Relaxed structures from a DFT study of Sn on Al's site in ScAl7N8 (Cm)

They can include metastable forms and reference structures, such as a clean host or a free molecule. Learned potentials proposed many of the starting structures, and made any amorphous part.

A periodic cell (Al27N32Sc4Sn, charge +1), relaxed in r2SCAN:
64
Lattice="-5.0116 6.3218 5.4805 5.0116 6.3218 -5.4805 -5.0257 6.3218 -5.484" pbc="T T T"
Al 0.073 11.011 -8.24
N -0.644 9.495 -7.423
Al -2.521 9.432 -7.325
Sn -2.464 12.645 -7.309
N -0.392 12.644 -7.3
Al 0.024 6.323 -5.463
N 1.98 6.323 -5.459
Al -4.992 9.484 -5.461
N -3.039 9.491 -5.474
Sc -0.016 9.492 -5.488
N 2.054 9.501 -5.496
Al -4.993 15.805 -5.461
N -3.039 15.798 -5.473
N -3.023 12.645 -5.345
Al -2.472 7.885 -4.56
Al 2.553 7.942 -4.592
N -0.599 7.814 -4.519
N -5.607 7.994 -4.495
N -5.612 10.954 -4.484
Al -2.471 11.05 -4.492
N -0.591 11.165 -4.495
Al -2.471 14.24 -4.491
N -5.612 14.336 -4.484
N -5.607 17.295 -4.494
N 1.879 4.644 -2.798
Al -0.034 4.731 -2.758
Al -0.034 7.914 -2.757
Al -4.939 7.956 -2.76
N 1.88 8.002 -2.798
N -3.048 4.727 -2.739
N -3.048 7.919 -2.739
Al -4.996 11.045 -2.728
N -3.092 11.043 -2.705
Al 0.021 11.091 -2.729
Al -4.996 14.245 -2.728
N -3.091 14.247 -2.705
Al -2.495 6.323 -1.854
N -0.594 6.323 -1.949
N -5.655 9.472 -1.943
N -0.643 12.645 -1.936
Al -2.439 3.162 -1.824
N -0.532 3.15 -1.821
Al -7.532 9.536 -1.844
Al -2.439 9.484 -1.824
N -0.532 9.496 -1.822
Al -7.46 12.645 -1.833
N -5.544 12.645 -1.83
Al -2.521 12.644 -1.84
N -2.982 6.323 0.016
Sc -0.082 6.323 0.027
Sc -5.029 9.475 -0.008
N -2.959 9.466 -0.015
N -7.976 12.644 -0.015
Sc -0.007 12.644 -0.008
Al -4.917 6.323 0.07
Al -2.459 11.026 0.888
Al -7.483 11.083 0.92
Al -2.461 4.717 0.953
N -5.602 7.802 0.986
Al -2.461 7.929 0.953
N -5.61 11.153 0.961
N -3.085 4.773 2.753
Al -4.991 7.877 2.751
N -3.085 7.873 2.753

A periodic cell (Al27N32Sc4Sn, charge -1), relaxed in r2SCAN:
64
Lattice="-5.0116 6.3218 5.4805 5.0116 6.3218 -5.4805 -5.0257 6.3218 -5.484" pbc="T T T"
Al 0.136 11.028 -8.202
N -0.644 9.499 -7.416
Sn -2.419 12.63 -7.369
Al -2.543 9.463 -7.334
Al -2.542 15.806 -7.334
Al 0.03 6.312 -5.469
N 1.984 6.314 -5.452
N -3.04 9.496 -5.482
Sc -0.014 9.505 -5.479
N 2.057 9.498 -5.493
N -3.04 15.77 -5.482
Sc 4.98 6.312 -5.449
Al -4.986 9.461 -5.444
Al -4.985 15.807 -5.444
N -3.137 12.635 -5.319
N -0.609 7.804 -4.561
Al -2.465 7.897 -4.584
Al 2.526 7.936 -4.539
N -5.614 7.983 -4.454
N -5.591 10.913 -4.462
Al -2.5 11.08 -4.505
N -0.594 11.177 -4.475
Al -2.498 14.188 -4.504
N -5.59 14.355 -4.462
N -5.614 17.285 -4.454
N 1.74 4.545 -2.844
N -2.973 4.606 -2.798
Al -0.112 4.722 -2.76
Al -0.112 7.9 -2.76
N -2.972 8.018 -2.799
N 1.742 8.075 -2.838
Al -4.873 7.92 -2.722
Al -4.984 11.026 -2.718
N -3.085 11.051 -2.689
Al 0.027 11.078 -2.711
Al -4.984 14.242 -2.718
N -3.086 14.217 -2.689
N -0.718 6.311 -1.976
N -5.655 9.447 -1.935
N -0.632 12.634 -1.914
Al -2.428 3.122 -1.817
N -0.545 3.111 -1.789
N -4.692 6.314 -1.754
Al -2.708 6.312 -1.844
Al -2.426 9.501 -1.818
N -0.542 9.512 -1.79
Al -7.464 12.635 -1.818
N -5.549 12.634 -1.832
Al -2.512 12.634 -1.826
Sc -0.177 6.311 0
Sc -5.024 9.442 0.002
N -2.952 9.449 -0.013
N -7.999 12.634 -0.005
Al -4.805 6.311 0.101
N -2.85 6.311 0.159
Al -7.479 11.048 0.896
Al -2.485 11.011 0.938
N -5.622 11.142 0.919
Al -2.427 4.685 0.999
N -5.604 7.769 1.005
Al -2.426 7.938 0.996
N -3.078 4.761 2.785
Al -4.984 7.869 2.769
N -3.077 7.864 2.783

A periodic cell (Al27N32Sc4Sn, charge -3), relaxed in r2SCAN:
64
Lattice="-5.0116 6.3218 5.4805 5.0116 6.3218 -5.4805 -5.0257 6.3218 -5.484" pbc="T T T"
Al 0.076 10.99 -8.103
Al -2.557 15.771 -7.383
N -0.524 9.39 -7.322
Al -2.439 9.609 -7.28
Sn -2.209 12.369 -7.206
N 2.156 9.531 -5.563
Al -5.01 9.471 -5.468
N -3.093 9.476 -5.467
N -3.06 15.767 -5.498
Sc 4.945 6.29 -5.431
Al -5.006 15.799 -5.42
Sc 0.112 9.423 -5.344
N -3.168 12.655 -5.22
N -0.708 7.739 -4.577
Al -2.532 7.894 -4.594
Al -2.446 11.067 -4.591
Al 2.542 7.946 -4.539
N -5.607 7.986 -4.471
N -5.584 10.928 -4.468
Al -2.489 14.196 -4.516
N -0.535 11.139 -4.434
N -5.597 14.351 -4.437
N -5.641 17.267 -4.404
N 1.535 8.461 -3.13
N 1.671 4.468 -2.957
N -3.012 4.627 -2.816
Al -0.119 4.731 -2.794
Al -0.143 7.923 -2.788
N -3.016 8.015 -2.801
Al -4.945 7.905 -2.706
Al -4.963 11.023 -2.735
N -3.066 11.047 -2.718
Al 0.079 11.04 -2.678
Al -4.946 14.204 -2.707
N -3.051 14.214 -2.706
N -0.732 6.319 -1.991
Al -2.426 3.141 -1.862
N -5.652 9.466 -1.938
Al -2.486 12.627 -1.861
N -0.605 12.636 -1.914
N -0.553 3.123 -1.82
Al -2.719 6.323 -1.848
Al -2.453 9.5 -1.834
N -5.531 12.611 -1.835
Al -7.451 12.675 -1.806
N -4.695 6.332 -1.72
N -0.591 9.521 -1.736
Sc -0.161 6.326 -0.015
Sc -5.031 9.439 0.005
N -2.968 9.434 -0.035
N -8.052 12.626 -0.014
Al -4.997 12.622 0.004
N -3.029 12.639 -0.003
Al -4.789 6.282 0.135
N -2.844 6.324 0.171
Al -2.512 11.007 0.919
Al -7.521 11.052 0.878
N -5.675 11.137 0.89
Al -2.414 4.687 1.012
N -5.588 7.76 1.015
Al -2.429 7.955 1.026
N -3.037 4.825 2.812
Al -4.939 7.89 2.782
N -3.036 7.917 2.821

A periodic cell (Al27N32Sc4Sn, charge -3, atomic moments summing to 1 μB), relaxed in r2SCAN:
64
Lattice="-5.0116 6.3218 5.4805 5.0116 6.3218 -5.4805 -5.0257 6.3218 -5.484" pbc="T T T"
Al 0.102 11.023 -8.198
N -0.6 9.459 -7.412
Al -2.508 9.524 -7.324
Sn -2.161 12.639 -7.285
Al -2.511 15.743 -7.327
Al -4.987 9.482 -5.457
N -3.051 9.49 -5.478
Sc -0.002 9.491 -5.459
N 2.064 9.49 -5.507
Al -4.986 15.785 -5.453
N -3.049 15.779 -5.477
Sc 4.961 6.31 -5.43
N -3.272 12.631 -5.155
N -0.647 7.787 -4.581
Al -2.492 7.899 -4.588
Al -2.483 14.168 -4.55
Al 2.536 7.908 -4.514
N -5.597 8.009 -4.48
N -5.621 10.905 -4.46
Al -2.481 11.095 -4.549
N -5.623 14.363 -4.457
N -5.601 17.258 -4.474
N -0.566 11.162 -4.439
N 1.687 4.455 -2.909
N 1.674 8.19 -2.925
N -2.989 4.6 -2.806
Al -0.105 4.725 -2.776
Al -0.112 7.901 -2.778
N -2.99 8.025 -2.806
Al -4.911 7.922 -2.721
Al -4.958 11.042 -2.742
N -3.064 11.046 -2.702
Al 0.052 11.059 -2.684
Al -4.96 14.227 -2.74
N -3.064 14.222 -2.702
N -0.74 6.312 -2.003
Al -2.705 6.313 -1.857
N -5.615 9.488 -1.94
Al -2.499 12.634 -1.851
N -0.616 12.633 -1.903
Al -2.437 3.122 -1.824
N -0.562 3.119 -1.786
N -4.644 6.312 -1.768
Al -2.441 9.503 -1.821
N -0.566 9.506 -1.779
Al -7.457 12.635 -1.811
N -5.54 12.633 -1.843
Sc -0.215 6.313 -0.003
Sc -5.025 9.445 0.012
N -2.957 9.457 -0.021
N -8.019 12.633 -0.005
Al -4.983 12.632 -0.001
N -3.034 12.634 -0.004
Al -4.848 6.31 0.09
N -2.867 6.312 0.172
Al -7.5 11.047 0.893
N -5.652 11.152 0.9
Al -2.447 4.672 1.012
N -5.579 7.777 1.043
Al -2.45 7.951 1.012
Al -2.48 11.038 0.967
N -3.058 4.757 2.816
Al -4.96 7.884 2.796
N -3.059 7.87 2.816

A periodic cell (Al27N32Sc4Sn, charge -2, atomic moments summing to 0.5 μB), relaxed in r2SCAN:
64
Lattice="-5.0116 6.3218 5.4805 5.0116 6.3218 -5.4805 -5.0257 6.3218 -5.484" pbc="T T T"
Al 0.125 11.003 -8.18
N -0.597 9.443 -7.419
Al -2.501 9.532 -7.313
Sn -2.295 12.5 -7.267
Al -2.541 15.782 -7.346
Al 0.027 6.315 -5.476
N 1.981 6.316 -5.472
N -3.061 9.478 -5.472
Sc -0.016 9.504 -5.465
N 2.062 9.508 -5.51
N -3.045 15.777 -5.484
Sc 4.97 6.312 -5.437
Al -4.992 9.462 -5.449
Al -4.991 15.802 -5.442
N -3.177 12.663 -5.259
N -0.64 7.794 -4.573
Al -2.489 7.893 -4.58
Al -2.473 11.087 -4.559
Al 2.514 7.939 -4.53
N -5.624 7.987 -4.462
N -5.597 10.913 -4.465
Al -2.495 14.199 -4.507
N -5.598 14.356 -4.461
N -0.564 11.174 -4.435
N -5.622 17.279 -4.444
N 1.716 4.526 -2.898
N 1.693 8.159 -2.9
N -2.98 4.605 -2.807
Al -0.113 4.734 -2.776
Al -0.107 7.91 -2.772
N -3.003 8.015 -2.799
Al -4.924 7.897 -2.71
Al -4.971 11.022 -2.73
N -3.073 11.051 -2.713
Al 0.048 11.07 -2.686
Al -4.963 14.215 -2.73
N -3.067 14.216 -2.693
N -0.734 6.317 -1.99
N -5.648 9.458 -1.934
N -0.618 12.643 -1.907
Al -2.43 3.127 -1.823
N -0.549 3.123 -1.797
Al -2.71 6.314 -1.848
Al -2.44 9.502 -1.833
N -0.562 9.516 -1.774
Al -7.458 12.65 -1.816
N -5.541 12.623 -1.839
Al -2.499 12.63 -1.842
N -4.675 6.297 -1.74
Sc -0.186 6.315 -0.012
Sc -5.025 9.444 0.002
N -2.957 9.447 -0.026
N -8.013 12.631 -0.008
Al -4.799 6.299 0.117
N -2.844 6.318 0.17
Al -2.495 11.017 0.924
Al -7.489 11.051 0.89
N -5.639 11.147 0.903
Al -2.431 4.682 1.006
N -5.597 7.77 1.011
Al -2.429 7.951 1.01
N -3.061 4.776 2.802
Al -4.966 7.882 2.778
N -3.061 7.893 2.803

A periodic cell (Al27N32Sc4Sn, atomic moments summing to 0.7 μB), relaxed in r2SCAN:
64
Lattice="-5.0116 6.3218 5.4805 5.0116 6.3218 -5.4805 -5.0257 6.3218 -5.484" pbc="T T T"
Al 0.092 11.014 -8.222
N -0.643 9.491 -7.416
Sn -2.408 12.648 -7.387
Al -2.53 9.435 -7.329
N -0.176 12.643 -7.258
Al 0.023 6.323 -5.465
N 1.978 6.324 -5.46
Sc 4.979 6.322 -5.469
Al -4.993 9.483 -5.457
N -3.043 9.493 -5.475
Sc -0.014 9.499 -5.479
N 2.056 9.509 -5.506
Al -4.993 15.808 -5.457
N -3.042 15.798 -5.476
N -3.045 12.645 -5.363
Al -2.479 7.89 -4.569
Al 2.54 7.95 -4.569
N -0.616 7.812 -4.538
N -5.61 8.001 -4.477
N -5.603 10.951 -4.48
Al -2.48 11.069 -4.506
N -0.591 11.17 -4.481
Al -2.481 14.222 -4.506
N -5.604 14.341 -4.48
N -5.61 17.289 -4.476
N 1.805 4.552 -2.834
N -3.027 4.7 -2.756
Al -0.064 4.724 -2.763
N -3.028 7.946 -2.755
Al -0.066 7.924 -2.763
N 1.8 8.1 -2.837
Al -4.921 7.952 -2.741
Al -4.993 11.046 -2.727
N -3.091 11.049 -2.707
Al 0.023 11.088 -2.719
Al -4.993 14.244 -2.727
N -3.091 14.242 -2.707
N -0.634 6.324 -1.966
Al -2.554 6.323 -1.851
Al -7.543 9.535 -1.851
N -5.655 9.476 -1.937
N -0.642 12.646 -1.926
N -0.547 3.138 -1.807
Al -2.44 3.153 -1.826
Al -2.441 9.495 -1.825
N -0.549 9.509 -1.806
Al -7.463 12.646 -1.825
N -5.548 12.645 -1.83
Al -2.52 12.645 -1.84
Sc -0.095 6.323 0.006
Sc -5.027 9.47 0.001
N -2.957 9.46 -0.023
N -8.001 12.646 -0.012
Al -4.881 6.322 0.091
N -2.939 6.324 0.054
Al -2.472 11.02 0.911
Al -7.49 11.08 0.91
N -5.627 11.156 0.943
Al -2.448 4.713 0.964
N -5.602 7.797 0.999
Al -2.449 7.935 0.965
N -3.082 4.787 2.76
Al -4.988 7.88 2.761
N -3.082 7.862 2.761

A periodic cell (Al27N32Sc4Sn, charge +1), relaxed in r2SCAN:
64
Lattice="-5.0116 6.3218 5.4805 5.0116 6.3218 -5.4805 -5.0257 6.3218 -5.484" pbc="T T T"
Al 0.018 11.049 -8.197
N -0.641 9.475 -7.417
Al -2.523 9.477 -7.325
Al -2.451 12.642 -7.305
N -0.538 12.642 -7.297
Al -2.523 15.807 -7.325
Sn 0.003 6.321 -5.47
N 2.113 6.321 -5.466
Al -4.99 9.478 -5.466
N -3.049 9.492 -5.473
Sc -0.007 9.528 -5.486
N 2.062 9.469 -5.478
N -2.972 12.642 -5.488
Al -4.99 15.806 -5.466
N -3.049 15.792 -5.473
Al -2.533 7.919 -4.517
Al 2.6 7.947 -4.514
N -5.568 7.99 -4.487
N -5.616 10.957 -4.52
Al -2.48 11.083 -4.547
N -0.601 11.167 -4.492
Al -2.48 14.2 -4.547
N -5.616 14.328 -4.52
N -5.568 17.294 -4.487
N -0.647 7.921 -4.416
Al -4.985 11.006 -2.785
Al -4.985 14.278 -2.785
N -3.094 4.721 -2.703
Al 0.037 4.735 -2.679
N 1.939 4.753 -2.728
Al -4.993 7.914 -2.717
N -3.094 7.919 -2.704
Al 0.037 7.905 -2.679
N 1.939 7.886 -2.728
N -3.083 11.054 -2.727
Al 0.026 11.075 -2.741
N -3.084 14.231 -2.727
N -5.596 12.642 -1.975
N -0.624 6.32 -1.945
N -5.652 9.488 -1.936
Al -7.518 12.642 -1.872
Al -2.462 12.642 -1.883
N -0.596 12.642 -1.939
N -0.53 3.143 -1.814
Al -2.443 3.152 -1.821
Al -2.513 6.32 -1.84
Al -2.443 9.489 -1.821
N -0.531 9.497 -1.814
Al -4.985 6.32 0.027
N -3.032 6.32 0.015
Sc -0.015 6.321 -0.001
Sc -5.018 9.433 -0.006
N -2.951 9.493 0.003
Sc -10.02 12.642 -0.006
N -7.919 12.642 -0.006
Al -2.467 4.724 0.937
Al -2.467 7.916 0.937
N -5.612 7.793 0.989
Al -7.545 11.043 0.963
Al -2.412 11.016 0.966
N -5.659 11.042 1.064
N -3.087 4.741 2.744
Al -4.986 7.887 2.74
N -3.087 7.899 2.743

A periodic cell (Al27N32Sc4Sn, charge -1), relaxed in r2SCAN:
64
Lattice="-5.0116 6.3218 5.4805 5.0116 6.3218 -5.4805 -5.0257 6.3218 -5.484" pbc="T T T"
Al 0 11.046 -8.174
N -0.655 9.469 -7.421
Al -2.528 9.474 -7.338
Al -2.459 12.644 -7.316
N -0.552 12.651 -7.301
Al -2.523 15.802 -7.325
N 2.574 6.385 -5.476
Sc -0.01 9.429 -5.491
N -3.013 9.476 -5.476
N 2.065 9.459 -5.465
N -2.955 12.634 -5.491
Al -5.002 15.799 -5.504
N -3.095 15.765 -5.504
Al -4.942 9.477 -5.436
Sc -5.026 12.642 -5.449
Al -2.457 11.069 -4.558
Al -2.459 14.219 -4.567
N -5.618 14.347 -4.557
N -0.642 7.79 -4.454
Al -2.528 7.85 -4.54
Al 2.684 7.96 -4.508
N -5.602 10.944 -4.523
N -0.581 11.125 -4.544
N -5.511 17.254 -4.468
N -5.482 8.05 -4.422
Al -5.004 11.054 -2.754
Al 0.043 11.053 -2.789
Al -5.01 14.273 -2.812
N 1.927 4.755 -2.748
Al -4.961 7.934 -2.677
N -3.063 7.906 -2.693
Al 0.032 7.867 -2.721
N 1.944 7.883 -2.741
N -3.072 11.061 -2.744
N -3.079 14.236 -2.742
N -3.149 4.724 -2.63
Al 0 4.701 -2.643
N -5.718 12.696 -2.144
N -0.542 12.628 -2.047
N -0.612 6.311 -1.904
N -5.658 9.501 -1.922
N -0.529 9.486 -1.859
Al -7.562 12.648 -1.891
Al -2.41 12.65 -1.882
Al -2.435 3.151 -1.811
Al -2.503 6.309 -1.82
Al -2.437 9.493 -1.83
N -0.52 3.098 -1.749
Sn -4.973 12.411 -0.052
Al -4.983 6.32 0.017
N -3.03 6.318 0.027
N -2.906 9.497 -0.003
Sc -5.009 9.572 0.026
N -8.002 12.611 -0.028
Sc -0.143 12.664 -0.019
Al -2.454 4.715 0.934
N -5.593 7.812 0.938
Al -2.463 7.924 0.93
Al -2.375 11.054 0.929
Al -7.67 11.02 0.991
N -5.891 10.871 1.27
N -3.09 4.716 2.723
Al -4.985 7.899 2.7
N -3.108 7.928 2.718

A periodic cell (Al27N32Sc4Sn, charge -3), relaxed in r2SCAN:
64
Lattice="-5.0116 6.3218 5.4805 5.0116 6.3218 -5.4805 -5.0257 6.3218 -5.484" pbc="T T T"
Al 0.031 11.05 -8.12
N -0.679 9.498 -7.412
Al -2.531 9.48 -7.317
Al -2.473 12.638 -7.261
N -0.565 12.631 -7.258
Al -2.535 15.802 -7.315
Sc -0.02 9.212 -5.45
Al -4.965 9.424 -5.467
N -3.06 9.471 -5.492
N -3.013 15.833 -5.455
N 2.088 9.43 -5.443
N -2.978 12.641 -5.444
Al -4.929 15.877 -5.44
Sc -5.075 12.628 -5.205
Al -2.423 11.034 -4.577
N -0.55 11.111 -4.582
Al -2.441 14.23 -4.555
Al -2.58 7.895 -4.465
Al 2.647 7.905 -4.504
N -5.602 10.807 -4.519
N -5.59 14.471 -4.548
N -5.493 7.971 -4.436
N -5.481 17.305 -4.405
N -0.846 8.07 -4.101
N -3.026 11.012 -2.78
Al 0.003 11.039 -2.809
Al -5.024 14.287 -2.76
N 1.937 4.766 -2.705
Al -5.006 7.891 -2.659
N 1.928 7.867 -2.703
Al -4.998 11.007 -2.702
N -5.86 12.654 -2.657
N -3.069 14.234 -2.742
N -3.092 4.737 -2.628
Al 0.019 4.78 -2.602
N -3.141 7.886 -2.598
Al 0.009 7.901 -2.564
N -0.565 12.647 -2.071
Al -7.562 12.649 -1.961
N -5.705 9.432 -1.944
Al -2.428 12.613 -1.897
Al -2.444 3.139 -1.783
N -0.539 3.122 -1.792
Al -2.475 6.322 -1.752
Al -2.42 9.481 -1.798
N -0.587 6.324 -1.728
N -0.511 9.559 -1.728
Sn -4.848 12.555 -0.347
N -7.974 12.656 -0.057
Al -4.968 6.323 0.048
N -2.926 9.512 0.033
Sc -5.017 9.697 -0.019
N -2.467 12.618 0.02
Sc -0.121 12.631 -0.046
N -3.007 6.315 0.086
N -5.585 7.863 0.919
Al -2.438 4.677 0.978
Al -2.431 7.947 0.968
Al -2.341 11.021 0.986
Al -7.534 11.119 0.997
N -5.723 11.148 1.233
N -3.141 4.686 2.74
Al -5.005 7.925 2.676
N -3.142 7.959 2.729

A periodic cell (Al27N32Sc4Sn, charge -2, atomic moments summing to 0.5 μB), relaxed in r2SCAN:
64
Lattice="-5.0116 6.3218 5.4805 5.0116 6.3218 -5.4805 -5.0257 6.3218 -5.484" pbc="T T T"
Al 0.028 11.052 -8.135
N -0.666 9.494 -7.404
Al -2.526 9.478 -7.313
Al -2.466 12.643 -7.261
N -0.553 12.642 -7.26
Al -2.527 15.806 -7.315
Sc -0.013 9.319 -5.46
Al -4.945 9.42 -5.468
N -3.024 9.464 -5.466
N -3.024 15.822 -5.467
Al -4.946 15.864 -5.468
N 2.52 6.319 -5.428
N 2.076 9.444 -5.445
N -2.977 12.643 -5.443
Sc -5.07 12.642 -5.261
Al -2.449 11.056 -4.552
N -0.574 11.114 -4.556
Al -2.45 14.23 -4.552
Al -2.547 7.866 -4.486
Al 2.663 7.933 -4.485
N -5.599 10.826 -4.549
N -5.601 14.458 -4.55
N -5.486 7.988 -4.423
N -5.486 17.295 -4.422
N -0.73 7.879 -4.252
Al -5.012 11.001 -2.769
Al 0.004 11.049 -2.79
Al -5.013 14.284 -2.771
N 1.939 4.765 -2.697
Al -4.983 7.909 -2.654
N 1.937 7.876 -2.698
N -3.068 11.042 -2.741
N -3.07 14.243 -2.741
N -3.098 4.741 -2.632
Al 0.021 4.761 -2.605
N -3.098 7.902 -2.632
Al 0.019 7.88 -2.605
N -5.838 12.643 -2.572
Al -7.566 12.643 -1.952
N -0.58 12.643 -2.047
N -5.678 9.468 -1.925
Al -2.451 12.643 -1.864
Al -2.442 3.145 -1.789
N -0.533 3.115 -1.784
Al -2.474 6.321 -1.768
N -0.588 6.32 -1.761
Al -2.443 9.497 -1.788
N -0.534 9.527 -1.783
Sn -4.915 12.645 -0.214
N -7.979 12.641 -0.057
Al -4.968 6.319 0.048
N -2.938 9.519 0.036
Sc -5.028 9.642 0.019
Sc -0.118 12.642 -0.032
N -3.012 6.32 0.073
N -5.586 7.848 0.925
Al -2.438 4.695 0.971
Al -2.44 7.946 0.97
Al -2.348 11.029 0.996
Al -7.557 11.097 0.996
N -5.737 11.088 1.226
N -3.141 4.688 2.736
Al -5.007 7.914 2.69
N -3.14 7.953 2.736

A periodic cell (Al27N32Sc4Sn, atomic moments summing to 0.7 μB), relaxed in r2SCAN:
64
Lattice="-5.0116 6.3218 5.4805 5.0116 6.3218 -5.4805 -5.0257 6.3218 -5.484" pbc="T T T"
Al 0.032 11.037 -8.173
N -0.651 9.469 -7.409
Al -2.528 9.476 -7.321
Al -2.458 12.637 -7.303
N -0.548 12.634 -7.294
Al -2.527 15.807 -7.325
N 2.326 6.289 -5.453
Sn 0.062 6.464 -5.523
Al -4.997 9.478 -5.487
N -3.072 9.5 -5.483
Sc -0.007 9.451 -5.471
N 2.078 9.462 -5.475
Sc -5.034 12.638 -5.454
N -2.964 12.645 -5.482
N -3.026 15.806 -5.468
Al -4.966 15.808 -5.443
Al -2.47 11.071 -4.553
Al -2.601 7.92 -4.5
Al 2.628 7.937 -4.514
N -5.537 8.009 -4.47
N -5.622 10.938 -4.539
N -0.592 11.152 -4.517
Al -2.469 14.209 -4.548
N -5.612 14.335 -4.52
N -5.534 17.264 -4.448
N -0.767 7.983 -4.296
Al -5.002 10.998 -2.799
Al 0.019 11.062 -2.759
Al -5.002 14.25 -2.763
N -3.079 4.727 -2.698
Al 0.028 4.761 -2.703
N 1.934 4.752 -2.724
Al -5.003 7.911 -2.695
N -3.122 7.915 -2.663
N 1.93 7.884 -2.728
N -3.086 11.047 -2.732
N -3.083 14.225 -2.734
Al 0.016 7.916 -2.643
N -5.676 12.601 -2.082
N -0.578 12.645 -1.991
N -0.621 6.32 -1.906
N -5.661 9.485 -1.932
Al -7.553 12.635 -1.878
Al -2.443 12.637 -1.884
Al -2.445 3.147 -1.823
N -0.535 3.15 -1.84
Al -2.509 6.322 -1.822
Al -2.445 9.487 -1.808
N -0.531 9.517 -1.773
Al -4.987 6.319 0.027
N -3.034 6.317 0.028
Sc -5.028 9.496 0
N -2.957 9.495 0.014
Sc -0.08 12.628 -0.008
N -7.992 12.659 -0.018
Al -2.47 4.716 0.939
Al -2.465 7.919 0.939
N -5.603 7.818 0.964
Al -2.379 11 0.983
Al -7.536 11.091 0.952
N -5.647 11.139 1.034
N -3.107 4.721 2.735
Al -4.983 7.897 2.717
N -3.095 7.91 2.735

A periodic cell (Al27N32Sc4Sn, charge -5), relaxed in r2SCAN:
64
Lattice="-5.0116 6.3218 5.4805 5.0116 6.3218 -5.4805 -5.0257 6.3218 -5.484" pbc="T T T"
Al -0.03 11.04 -8.118
N -0.674 9.455 -7.394
Al -2.531 9.461 -7.311
Al -2.474 12.64 -7.264
N -0.586 12.64 -7.261
Sc 0.042 9.202 -5.465
Al -4.987 9.422 -5.473
N -3.108 9.486 -5.517
N 2.157 9.472 -5.476
N -3.106 15.797 -5.51
Al -4.988 15.862 -5.467
Sn 0.473 6.318 -5.436
N -2.972 12.641 -5.448
Sc -5.07 12.643 -5.268
Al -2.406 11.008 -4.597
N -0.53 11.113 -4.619
Al -2.411 14.271 -4.594
Al -2.663 7.914 -4.483
Al 2.618 7.899 -4.542
N -5.57 10.83 -4.539
N -5.567 14.451 -4.534
N -5.491 7.983 -4.415
N -5.495 17.302 -4.413
N -1.009 8.325 -4.06
N -3.025 11.016 -2.79
Al 0.026 11.024 -2.843
N -3.028 14.261 -2.783
N 1.979 4.748 -2.689
Al 0.043 4.78 -2.702
Al 0.047 7.859 -2.704
N 1.984 7.892 -2.687
Al -4.983 11.047 -2.735
N -5.87 12.639 -2.69
Al -4.986 14.231 -2.732
N -3.185 4.755 -2.592
Al -5.043 7.919 -2.638
N -3.189 7.876 -2.59
N -0.516 12.642 -2.15
Al -2.391 12.638 -1.959
N -5.686 9.505 -1.916
Al -2.377 9.451 -1.855
Al -7.526 12.642 -1.948
N -0.499 3.093 -1.771
Al -2.391 3.179 -1.843
Al -2.495 6.318 -1.785
N -0.595 6.32 -1.813
Al -7.543 9.501 -1.826
N -0.487 9.551 -1.763
Sc -0.139 12.639 -0.078
N -2.256 12.652 -0.106
Al -4.944 6.322 0.023
N -2.849 9.485 -0.003
Sc -4.963 9.756 0.01
N -7.973 12.643 -0.048
N -2.979 6.319 0.066
N -5.547 7.853 0.864
Al -2.402 11.068 0.93
Al -2.401 4.702 0.97
Al -2.399 7.939 0.967
Al -7.669 11.047 0.996
N -5.998 10.692 1.388
Al -4.987 7.937 2.636
N -3.123 4.686 2.719
N -3.124 7.954 2.717

A periodic cell (Al27N32Sc4Sn, charge -4, atomic moments summing to 0.6 μB), relaxed in r2SCAN:
64
Lattice="-5.0116 6.3218 5.4805 5.0116 6.3218 -5.4805 -5.0257 6.3218 -5.484" pbc="T T T"
Al 0.036 11.062 -8.136
N -0.673 9.519 -7.438
Al -2.516 9.471 -7.311
N -0.556 12.634 -7.257
Al -2.467 12.64 -7.244
Sc -0.033 9.195 -5.476
Al -4.938 9.389 -5.476
N -3.027 9.453 -5.478
N -2.995 15.846 -5.456
Al -4.914 15.91 -5.456
N -3.064 6.334 -5.448
N 2.524 6.312 -5.409
N 2.064 9.425 -5.434
N -2.964 12.642 -5.426
Sc -5.08 12.634 -5.148
N -5.602 10.761 -4.565
Al -2.415 11.034 -4.566
N -0.543 11.1 -4.582
Al -2.425 14.239 -4.554
N -5.59 14.521 -4.583
Al -2.551 7.866 -4.451
Al 2.644 7.909 -4.479
N -5.501 7.971 -4.432
N -5.498 17.31 -4.409
N -0.788 7.995 -4.117
N -5.836 12.651 -2.927
N -3.034 10.999 -2.78
Al 0.009 11.057 -2.805
Al -5.015 14.301 -2.786
N -3.058 14.264 -2.76
N 1.939 4.765 -2.674
Al -4.987 7.88 -2.67
N 1.933 7.872 -2.673
Al -5.007 10.988 -2.749
N -3.088 4.741 -2.61
Al 0.026 4.777 -2.576
N -3.116 7.89 -2.59
Al 0.018 7.892 -2.548
N -0.63 12.645 -2.086
N -5.689 9.411 -1.969
Al -7.435 12.636 -1.904
Al -2.517 12.625 -1.851
Al -2.439 3.138 -1.775
N -0.529 3.1 -1.786
Al -7.525 9.49 -1.829
Al -2.427 9.491 -1.778
Al -2.459 6.321 -1.74
N -0.581 6.323 -1.702
N -0.514 9.568 -1.742
Sn -5.049 12.58 -0.493
Sc -0.164 12.633 -0.061
Al -4.961 6.321 0.047
N -2.952 9.523 0.048
Sc -5.044 9.732 -0.028
N -3.008 6.318 0.089
N -5.566 7.868 0.911
Al -2.429 4.683 0.986
Al -2.421 7.947 0.985
Al -2.363 11.038 1.004
Al -7.524 11.135 1.014
N -5.715 11.135 1.272
Al -4.996 7.903 2.679
N -3.126 4.703 2.759
N -3.123 7.932 2.761
